Relaxed structures from a DFT study of the etch step NF3(g) → 2 F (each on 2 Rh) + F (on 3 Rh) + N (on 3 Rh) (NF3 breaking its N-F bond) on bare Rh(111)

They can include metastable forms and reference structures, such as a clean host or a free molecule. Learned potentials proposed many of the starting structures, and made any amorphous part.

A slab (F3NRh64, net moment 0.7 μB), relaxed in r2SCAN+rVV10 with the first 32 atoms held:
68
Lattice="10.7142 0 0 -5.3571 9.2788 0 0 0 25" pbc="T T F"
Rh 0 1.546 6
Rh 2.679 1.546 6
Rh 5.357 1.546 6
Rh 8.036 1.546 6
Rh -1.339 3.866 6
Rh 1.339 3.866 6
Rh 4.018 3.866 6
Rh 6.696 3.866 6
Rh -2.679 6.186 6
Rh 0 6.186 6
Rh 2.679 6.186 6
Rh 5.357 6.186 6
Rh -4.018 8.506 6
Rh -1.339 8.506 6
Rh 1.339 8.506 6
Rh 4.018 8.506 6
Rh 1.339 0.773 8.187
Rh 4.018 0.773 8.187
Rh 6.696 0.773 8.187
Rh 9.375 0.773 8.187
Rh 0 3.093 8.187
Rh 2.679 3.093 8.187
Rh 5.357 3.093 8.187
Rh 8.036 3.093 8.187
Rh -1.339 5.413 8.187
Rh 1.339 5.413 8.187
Rh 4.018 5.413 8.187
Rh 6.696 5.413 8.187
Rh -2.679 7.732 8.187
Rh 0 7.732 8.187
Rh 2.679 7.732 8.187
Rh 5.357 7.732 8.187
Rh 0.002 0.004 10.338
Rh 2.677 0.004 10.339
Rh 5.358 0 10.339
Rh 8.035 0 10.339
Rh -1.336 2.322 10.337
Rh 4.014 2.322 10.337
Rh 6.696 2.319 10.339
Rh -2.674 4.639 10.339
Rh 5.353 4.639 10.338
Rh -4.018 6.959 10.335
Rh -1.337 6.955 10.338
Rh 1.339 6.955 10.337
Rh 4.015 6.956 10.339
Rh 1.339 2.331 10.358
Rh 0.01 4.634 10.357
Rh 2.669 4.634 10.358
Rh -0.011 1.531 12.49
Rh 2.689 1.531 12.491
Rh 5.36 1.545 12.498
Rh 8.032 1.545 12.498
Rh -1.358 3.865 12.49
Rh 4.037 3.865 12.49
Rh 6.696 3.866 12.497
Rh -2.682 6.188 12.496
Rh -0.008 6.203 12.49
Rh 2.687 6.203 12.491
Rh 5.361 6.188 12.496
Rh -4.018 8.501 12.496
Rh -1.339 8.505 12.497
Rh 1.339 8.509 12.498
Rh 4.018 8.506 12.497
Rh 1.339 3.866 12.676
N 1.344 3.868 14.668
F 1.501 2.631 15.323
F 0.196 4.353 15.325
F 2.34 4.623 15.317

A slab (F3NRh64, net moment 0.5 μB), relaxed in r2SCAN+rVV10 with the first 32 atoms held:
68
Lattice="10.7142 0 0 -5.3571 9.2788 0 0 0 25" pbc="T T F"
Rh 0 1.546 6
Rh 2.679 1.546 6
Rh 5.357 1.546 6
Rh 8.036 1.546 6
Rh -1.339 3.866 6
Rh 1.339 3.866 6
Rh 4.018 3.866 6
Rh 6.696 3.866 6
Rh -2.679 6.186 6
Rh 0 6.186 6
Rh 2.679 6.186 6
Rh 5.357 6.186 6
Rh -4.018 8.506 6
Rh -1.339 8.506 6
Rh 1.339 8.506 6
Rh 4.018 8.506 6
Rh 1.339 0.773 8.187
Rh 4.018 0.773 8.187
Rh 6.696 0.773 8.187
Rh 9.375 0.773 8.187
Rh 0 3.093 8.187
Rh 2.679 3.093 8.187
Rh 5.357 3.093 8.187
Rh 8.036 3.093 8.187
Rh -1.339 5.413 8.187
Rh 1.339 5.413 8.187
Rh 4.018 5.413 8.187
Rh 6.696 5.413 8.187
Rh -2.679 7.732 8.187
Rh 0 7.732 8.187
Rh 2.679 7.732 8.187
Rh 5.357 7.732 8.187
Rh 0 0 10.341
Rh 2.678 0 10.341
Rh 5.357 0 10.341
Rh 8.035 0 10.342
Rh -1.339 2.32 10.341
Rh 1.339 2.32 10.341
Rh 4.018 2.32 10.341
Rh 6.696 2.32 10.342
Rh -2.679 4.639 10.341
Rh 0 4.639 10.341
Rh 2.679 4.639 10.341
Rh 5.357 4.639 10.341
Rh -4.018 6.959 10.341
Rh -1.339 6.959 10.341
Rh 1.339 6.959 10.341
Rh 4.018 6.959 10.341
Rh 0 1.547 12.501
Rh 2.678 1.547 12.5
Rh 5.357 1.546 12.501
Rh 8.035 1.547 12.5
Rh -1.34 3.866 12.499
Rh 1.339 3.866 12.5
Rh 4.017 3.866 12.5
Rh 6.696 3.866 12.5
Rh -2.679 6.186 12.5
Rh 0 6.186 12.498
Rh 2.678 6.186 12.499
Rh 5.357 6.186 12.5
Rh -4.018 8.505 12.501
Rh -1.339 8.506 12.499
Rh 1.339 8.505 12.501
Rh 4.017 8.505 12.5
F 0.996 6.4 18.019
F -0.985 7.212 18.025
F -0.697 5.09 18.075
N -0.221 6.249 18.655

A slab (F3NRh64, net moment 0.5 μB), relaxed in r2SCAN+rVV10 with the first 32 atoms held:
68
Lattice="10.7142 0 0 -5.3571 9.2788 0 0 0 25" pbc="T T F"
Rh 0 1.546 6
Rh 2.679 1.546 6
Rh 5.357 1.546 6
Rh 8.036 1.546 6
Rh -1.339 3.866 6
Rh 1.339 3.866 6
Rh 4.018 3.866 6
Rh 6.696 3.866 6
Rh -2.679 6.186 6
Rh 0 6.186 6
Rh 2.679 6.186 6
Rh 5.357 6.186 6
Rh -4.018 8.506 6
Rh -1.339 8.506 6
Rh 1.339 8.506 6
Rh 4.018 8.506 6
Rh 1.339 0.773 8.187
Rh 4.018 0.773 8.187
Rh 6.696 0.773 8.187
Rh 9.375 0.773 8.187
Rh 0 3.093 8.187
Rh 2.679 3.093 8.187
Rh 5.357 3.093 8.187
Rh 8.036 3.093 8.187
Rh -1.339 5.413 8.187
Rh 1.339 5.413 8.187
Rh 4.018 5.413 8.187
Rh 6.696 5.413 8.187
Rh -2.679 7.732 8.187
Rh 0 7.732 8.187
Rh 2.679 7.732 8.187
Rh 5.357 7.732 8.187
Rh 0 0 10.341
Rh 2.679 0 10.342
Rh 5.357 0 10.341
Rh 8.035 0 10.342
Rh -1.339 2.319 10.341
Rh 1.339 2.32 10.341
Rh 4.018 2.32 10.341
Rh 6.697 2.32 10.341
Rh -2.678 4.639 10.341
Rh 0 4.64 10.342
Rh 2.678 4.639 10.341
Rh 5.357 4.639 10.342
Rh -4.018 6.959 10.341
Rh -1.339 6.959 10.341
Rh 1.339 6.959 10.341
Rh 4.018 6.959 10.341
Rh 0 1.546 12.501
Rh 2.678 1.547 12.5
Rh 5.357 1.549 12.499
Rh 8.036 1.547 12.501
Rh -1.34 3.865 12.501
Rh 1.34 3.865 12.501
Rh 4.018 3.866 12.501
Rh 6.697 3.866 12.501
Rh -2.682 6.184 12.499
Rh 0 6.184 12.503
Rh 2.681 6.184 12.498
Rh 5.357 6.186 12.501
Rh -4.019 8.505 12.501
Rh -1.342 8.507 12.501
Rh 1.341 8.507 12.5
Rh 4.018 8.505 12.501
F -0.107 6.458 15.539
F 1.105 8.23 15.563
F -1.035 8.395 15.58
N -0.008 7.684 16.176
